Relaxed crystal structures

LiAg2Te (Cmcm), relaxed in r2SCAN+rVV10:
{"group": "Cmcm", "cell": {"a": 4.337, "b": 18.186, "c": 4.329}, "sites": [["Li", "4c", 0, 0.7493, 0.25], ["Ag", "4c", 0, 0.5524, 0.25], ["Ag", "4c", 0, 0.9473, 0.25], ["Te", "4c", 0, 0.1598, 0.25]]}

K3Ag2Te6 (I4/mmm), relaxed in r2SCAN+rVV10:
{"group": "I4/mmm", "cell": {"a": 4.439, "c": 36.127}, "sites": [["K", "2a", 0, 0, 0], ["K", "4e", 0, 0, 0.3419], ["Ag", "4d", 0, 0.5, 0.25], ["Te", "8g", 0, 0.5, 0.0775], ["Te", "4e", 0, 0, 0.2006]]}

K3AgTe5 (P2/m), relaxed in r2SCAN+rVV10:
{"group": "P2/m", "cell": {"a": 6.15, "b": 5.587, "c": 9.952, "beta": 104.88}, "sites": [["Ag", "1a", 0, 0, 0], ["Te", "1d", 0.5, 0, 0], ["Te", "2m", 0.1089, 0, 0.2812], ["Te", "2m", 0.6312, 0, 0.3188], ["K", "2n", 0.3455, 0.5, 0.1661], ["K", "1f", 0, 0.5, 0.5]]}

Na3Ag4Te4 (P4mm), relaxed in r2SCAN+rVV10:
{"group": "P4mm", "cell": {"a": 6.25, "c": 7.452}, "sites": [["Ag", "4d", 0.2615, 0.2615, 0], ["Te", "1a", 0, 0, 0.2416], ["Te", "1b", 0.5, 0.5, 0.2656], ["Te", "2c", 0.5, 0, 0.7611], ["Na", "2c", 0.5, 0, 0.343], ["Na", "1a", 0, 0, 0.6708]]}

K3AgTe5 (Amm2), relaxed in r2SCAN+rVV10:
{"group": "Amm2", "cell": {"a": 5.373, "b": 4.536, "c": 26.731}, "sites": [["Te", "2a", 0, 0, 0], ["Ag", "2a", 0, 0, 0.5553], ["Te", "2a", 0, 0, 0.6546], ["Te", "2a", 0, 0, 0.2441], ["Te", "2a", 0, 0, 0.8271], ["Te", "2a", 0, 0, 0.4066], ["K", "2b", 0.5, 0, 0.0997], ["K", "2b", 0.5, 0, 0.7437], ["K", "2b", 0.5, 0, 0.9159]]}

KAg3Te2 (P321), relaxed in r2SCAN+rVV10:
{"group": "P321", "cell": {"a": 5.116, "c": 7.913}, "sites": [["K", "1b", 0, 0, 0.5], ["Ag", "3e", 0.3336, 0, 0], ["Te", "2d", "1/3", "2/3", 0.269]]}

NaAg3Te2 (P321), relaxed in r2SCAN+rVV10:
{"group": "P321", "cell": {"a": 5.05, "c": 7.224}, "sites": [["Na", "1b", 0, 0, 0.5], ["Ag", "3e", 0.3338, 0, 0], ["Te", "2d", "1/3", "2/3", 0.2994]]}

NaAg3Te (P-3), relaxed in r2SCAN+rVV10:
{"group": "P-3", "cell": {"a": 5.034, "c": 10.917}, "sites": [["Ag", "6g", 0.3322, 0.0027, 0.1059], ["Te", "2d", "1/3", "2/3", 0.3191], ["Na", "2d", "1/3", "2/3", 0.6108]]}
